Relaxed surfaces of NiMg15O16 (P42/mmc)

Miller indices refer to the conventional cell with roughly a = 7.5 Å, c = 10.5 Å. A slab's termination, or an adsorbate's site, needn't be the most stable one. Unless it was free, the lattice is the bulk crystal's, which may come from another functional.

A (001) slab (30 Mg, 2 Ni and 32 O atoms), relaxed in r2SCAN with the first 24 atoms held:
64
Lattice="7.6073 0 0 0 7.6073 0 0 0 24.9337" pbc="T T F"
Mg 0 0 11.105
Mg 3.804 0 11.105
Mg 1.819 2.093 11.105
Mg 5.789 2.093 11.105
Ni 0 3.804 11.105
Mg 3.804 3.804 11.105
Mg 1.819 5.515 11.105
Mg 5.789 5.515 11.105
O 0 2.371 12.362
O 0 5.237 12.362
O 1.496 0 12.502
O 6.112 0 12.502
O 3.804 1.518 12.47
O 2.327 3.804 12.463
O 5.281 3.804 12.463
O 3.804 6.089 12.47
Mg 0 0 13.757
Mg 3.804 0 13.759
Mg 1.941 1.941 13.757
Mg 5.666 1.941 13.757
Mg 0 3.804 13.756
Mg 3.804 3.804 13.757
Mg 1.941 5.666 13.757
Mg 5.666 5.666 13.757
O 0 1.895 7.3
O 3.804 1.855 7.278
O 0 5.713 7.3
O 3.804 5.752 7.278
Mg 0 0 7.834
Mg 1.899 1.915 7.821
Mg 5.708 1.915 7.821
Mg 1.899 5.692 7.821
Mg 5.708 5.692 7.821
Mg 3.804 3.804 7.884
Mg 3.804 0 8.003
Mg 0 3.804 8.252
O 1.952 3.804 8.461
O 5.655 3.804 8.461
O 1.862 0 8.608
O 5.745 0 8.608
O 0 2.188 10.051
O 0 5.42 10.051
O 3.804 1.974 10.191
O 3.804 5.633 10.191
O 1.917 0 14.753
O 5.69 0 14.753
O 1.868 3.804 14.751
O 5.74 3.804 14.751
O 0 1.915 16.282
O 0 5.692 16.282
Mg 0 0 16.709
Mg 0 3.804 16.874
O 3.804 1.885 17.059
O 3.804 5.722 17.059
Mg 1.874 1.905 17.154
Mg 5.733 1.905 17.154
Mg 1.874 5.702 17.154
Mg 5.733 5.702 17.154
Ni 3.804 0 17.32
O 1.86 0 17.585
O 5.747 0 17.585
O 1.795 3.804 17.736
Mg 3.804 3.804 17.664
O 5.812 3.804 17.736

A (210) slab (90 Mg, 6 Ni and 96 O atoms), relaxed in r2SCAN with the first 84 atoms held:
192
Lattice="10.6065 0 0 0 17.0105 0 0 0 26.4882" pbc="T T F"
Ni 0 6.804 11.203
Mg 2.65 6.804 11.203
Mg 5.303 6.804 11.203
Mg 7.956 6.804 11.203
Mg 0 15.309 11.203
Mg 2.652 15.309 11.203
Mg 5.303 15.309 11.203
Mg 7.955 15.309 11.203
O 1.397 2.733 11.566
O 9.21 2.733 11.566
O 4.047 11.266 11.622
O 6.56 11.266 11.622
Mg 5.303 0.839 11.846
O 1.257 5.522 11.844
O 9.35 5.522 11.844
O 3.945 13.988 11.864
O 6.661 13.988 11.864
Mg 2.652 0.798 12.036
Mg 7.955 0.798 12.036
Mg 0 9.148 12.065
Mg 2.652 9.338 12.106
Mg 7.955 9.338 12.106
Mg 0 0.717 12.213
O 3.907 4.74 12.235
O 6.7 4.74 12.235
Mg 5.303 9.515 12.187
O 1.365 13.265 12.225
O 9.242 13.265 12.225
O 1.358 15.97 12.524
O 9.249 15.97 12.524
O 3.938 7.483 12.561
O 6.668 7.483 12.561
Mg 0 3.402 12.904
Mg 2.652 3.402 12.904
Mg 5.303 3.402 12.904
Mg 7.955 3.402 12.904
Mg 0 11.907 12.904
Mg 2.653 11.907 12.904
Ni 5.303 11.907 12.904
Mg 7.953 11.907 12.904
O 3.938 16.332 13.248
O 6.668 16.332 13.248
O 1.358 7.845 13.284
O 9.249 7.845 13.284
O 3.907 2.064 13.573
O 6.7 2.064 13.573
Mg 0 6.087 13.595
O 1.365 10.55 13.583
O 9.242 10.55 13.583
Mg 5.303 14.299 13.621
Mg 2.652 14.477 13.702
Mg 7.955 14.477 13.702
Mg 0 14.667 13.744
Mg 2.652 6.007 13.772
Mg 7.955 6.007 13.772
O 3.945 9.826 13.945
O 6.661 9.826 13.945
O 1.257 1.282 13.964
O 9.35 1.282 13.964
Mg 5.303 5.965 13.962
O 1.397 4.071 14.242
O 9.21 4.071 14.242
O 4.047 12.548 14.186
O 6.56 12.548 14.186
Ni 0 0 14.605
Mg 2.65 0 14.605
Mg 5.303 0 14.605
Mg 7.956 0 14.605
Mg 0 8.505 14.605
Mg 2.652 8.505 14.605
Mg 5.303 8.505 14.605
Mg 7.955 8.505 14.605
O 4.047 4.462 15.024
O 6.56 4.462 15.024
O 1.397 12.939 14.968
O 9.21 12.939 14.968
Mg 5.303 11.046 15.248
O 1.257 15.729 15.246
O 9.35 15.729 15.246
O 3.945 7.184 15.266
O 6.661 7.184 15.266
Mg 2.652 11.004 15.438
Mg 7.955 11.004 15.438
Mg 0 2.344 15.467
O 1.334 15.367 6.931
O 9.272 15.367 6.931
Mg 0 16.806 6.99
Ni 0 13.97 7.066
O 1.361 1.206 7.367
O 9.246 1.206 7.367
Mg 2.736 16.765 7.364
Mg 7.871 16.765 7.364
O 1.299 12.685 7.621
O 9.308 12.685 7.621
O 4.032 1.142 7.842
O 6.575 1.142 7.842
Mg 0 2.544 7.888
Mg 2.677 2.448 8.128
Mg 7.93 2.448 8.128
O 3.945 15.387 8.132
O 6.662 15.387 8.132
Mg 2.399 14.208 8.159
Mg 8.208 14.208 8.159
Mg 5.303 13.961 8.303
Ni 5.303 2.33 8.445
Mg 2.581 11.286 8.399
Mg 8.026 11.286 8.399
Mg 5.303 8.726 8.54
Mg 5.303 16.786 8.486
O 3.894 9.896 8.807
O 6.712 9.896 8.807
O 1.359 3.64 8.928
O 9.248 3.64 8.928
O 4.044 3.55 8.982
O 6.562 3.55 8.982
O 3.85 12.728 8.95
O 6.757 12.728 8.95
Mg 5.303 5.029 9.125
Mg 0 12.748 9.303
Mg 5.303 11.331 9.554
Mg 0 9.856 9.706
O 3.902 6.26 9.853
O 6.705 6.26 9.853
O 1.485 14.485 9.933
O 9.121 14.485 9.933
O 1.377 11.246 10.021
O 9.229 11.246 10.021
Mg 2.777 4.372 10.15
Mg 7.829 4.372 10.15
Mg 0 3.708 10.298
Mg 2.67 12.808 10.576
Mg 7.936 12.808 10.576
O 1.303 8.357 10.772
O 9.304 8.357 10.772
O 3.882 16.915 10.821
O 6.725 16.915 10.821
Mg 5.303 2.65 15.28
Mg 0 10.944 15.368
Mg 2.785 2.853 15.614
Mg 7.822 2.853 15.614
O 3.926 1.002 15.804
O 6.68 1.002 15.804
Mg 0 4.674 15.8
O 1.317 6.297 15.762
O 9.289 6.297 15.762
O 1.417 9.558 15.844
O 9.189 9.558 15.844
Mg 3.23 5.799 16.274
Mg 7.376 5.799 16.274
Mg 0 14.347 16.313
O 1.29 3.271 16.727
O 9.316 3.271 16.727
Mg 5.303 13.193 16.674
O 3.97 11.581 16.764
O 6.636 11.581 16.764
Mg 2.528 13.381 16.759
Mg 8.079 13.381 16.759
O 3.976 14.649 16.801
O 6.63 14.649 16.801
Mg 0 6.632 17.371
Mg 2.587 16.051 17.578
Mg 8.02 16.051 17.578
Mg 5.303 1.306 17.711
O 1.346 14.503 17.761
O 9.26 14.503 17.761
O 3.903 2.885 17.918
O 6.704 2.885 17.918
Mg 5.303 9.873 18.032
Mg 5.303 15.725 17.962
Mg 5.303 4.236 18.077
O 3.965 5.715 18.086
O 6.641 5.715 18.086
O 1.304 0.333 18.297
O 9.303 0.333 18.297
Mg 2.332 4.095 18.285
Mg 8.274 4.095 18.285
Ni 5.303 7.133 18.253
O 3.98 0.001 18.538
O 6.627 0.001 18.538
O 4.015 8.464 18.466
O 6.592 8.464 18.466
Mg 0 15.885 18.462
Mg 0 1.84 18.572
O 1.313 5.861 18.749
O 9.293 5.861 18.749
Mg 2.729 1.494 18.884
Mg 7.877 1.494 18.884
Mg 2.793 7.057 18.851
Mg 7.814 7.057 18.851
O 1.42 2.981 19.546
O 9.186 2.981 19.546
Mg 0 4.428 19.61
